SrPt2Hg3 (P6/mmm)

SrPt2Hg3 was built from SrPt2Zn3 (P6/mmm; itself a constructed crystal) by replacing Zn by Hg.

How was it computed?
Structure relaxed by PBEsol in our DFT code. Relaxed separately: the hybrid HSE06 (our DFT code) and the machine-learned potential SevenNet-l3i5.

Computing times, on virtual CPUs of a shared AMD EPYC server
Method | k-points | One run
PBEsol (our DFT code) | 8×8×9 | 38 s on 1 CPU
r2SCAN (our DFT code) | 8×8×9 | 28 s on 1 CPU
mBEEF (VASP) | 8×8×9 | not given
HSE06 (our DFT code) | 7×7×7 | 33 s on 8 CPUs
SevenNet-l3i5 | n/a | under 1 s on 1 CPU
One run is the wall time to compute the 6-atom cell from scratch, at fixed geometry with those k-points, plus any analysis of its bands, orbitals and charges, which differs between methods.

HSE06 tends to make a metal's bands too wide and its moments too large, so a GGA is often nearer to measurement. The density of states is a broadened average over interpolated bands, and can be 20% or more from the value at the Fermi level itself.

What does the calculation predict?
Property | Method and value
Formation energy (eV/atom) | PBEsol gives −0.358, HSE06 gives −0.435, SevenNet-l3i5 gives −0.336
Volume per atom (Å³) | PBEsol gives 22.01, HSE06 gives 22.66, SevenNet-l3i5 gives 23.15
Bulk modulus (GPa) | PBEsol gives 94, HSE06 gives 86, SevenNet-l3i5 gives 78
Density of states at E_F (states/eV per atom) | PBEsol gives 0.41, HSE06 gives 0.36
Shear modulus (GPa) | PBEsol gives 27, HSE06 gives 28, SevenNet-l3i5 gives 21
Debye temperature from elasticity (K) | PBEsol gives 169, HSE06 gives 173, SevenNet-l3i5 gives 149

It has no band gap in PBEsol. It has none in HSE06 either.

What is known of its stability?
At 0 K, PBEsol finds no imaginary vibration at the zone centre, though SevenNet-l3i5 finds a vibration that is very soft or unstable.

Where are the atoms?
data_SrPt2Hg3
_symmetry_space_group_name_H-M 'P6/mmm'
_symmetry_Int_Tables_number 191
_cell_length_a 5.915
_cell_length_b 5.915
_cell_length_c 4.357
_cell_angle_alpha 90
_cell_angle_beta 90
_cell_angle_gamma 120
loop_
_atom_site_label
_atom_site_fract_x
_atom_site_fract_y
_atom_site_fract_z
Hg1 0 0.5 0.5
Sr1 0 0 0
Pt1 0.3333 0.6667 0